Sc2Ir2Zn (Immm)

This crystal was modelled from Sc2Co2Zn (Immm; itself a constructed crystal) by replacing Co by Ir.

r2SCAN: meta-GGA DFT (VASP), gave the structure
PBEsol: plane-wave DFT (VASP), relaxed for itself
PET-OMat-S: machine-learned potential, relaxed for itself

Computing times, on virtual CPUs of a shared AMD EPYC server
Method | k-points | One run
r2SCAN (VASP) | 11×11×11 | 3.3 min on 12 CPUs
PBEsol (VASP) | 11×11×11 | 2 min on 4 CPUs
SCAN (VASP) | 11×11×11 | 9.5 min on 6 CPUs
PET-OMat-S | n/a | under 1 s on 1 CPU
One run is the wall time to compute the 5-atom cell from scratch, at fixed geometry with those k-points, plus any analysis of its bands, orbitals and charges, which differs between methods.

The density of states is a broadened average over interpolated bands, and can be 20% or more from the value at the Fermi level itself.

Formation energy (eV/atom): r2SCAN gives −0.879, PBEsol gives −0.756, PET-OMat-S gives −0.793
Volume per atom (Å³): r2SCAN gives 17.59, PBEsol gives 17.22, PET-OMat-S gives 17.84
Bulk modulus (GPa): PET-OMat-S gives 138
Density of states at E_F (states/eV per atom): r2SCAN gives 0.51, PBEsol gives 0.53

It has no band gap in r2SCAN, and the states at the Fermi level are mainly Ir d and Sc d.

At 0 K, PET-OMat-S finds no imaginary vibration in a supercell of 40 atoms.

Orthorhombic, Immm (No. 71), with a = 4.069 Å, b = 5.665 Å, c = 7.632 Å
Sc 4i (0, 0, 0.296)
Ir 4g (0, 0.271, 0)
Zn 2b (1/2, 0, 0)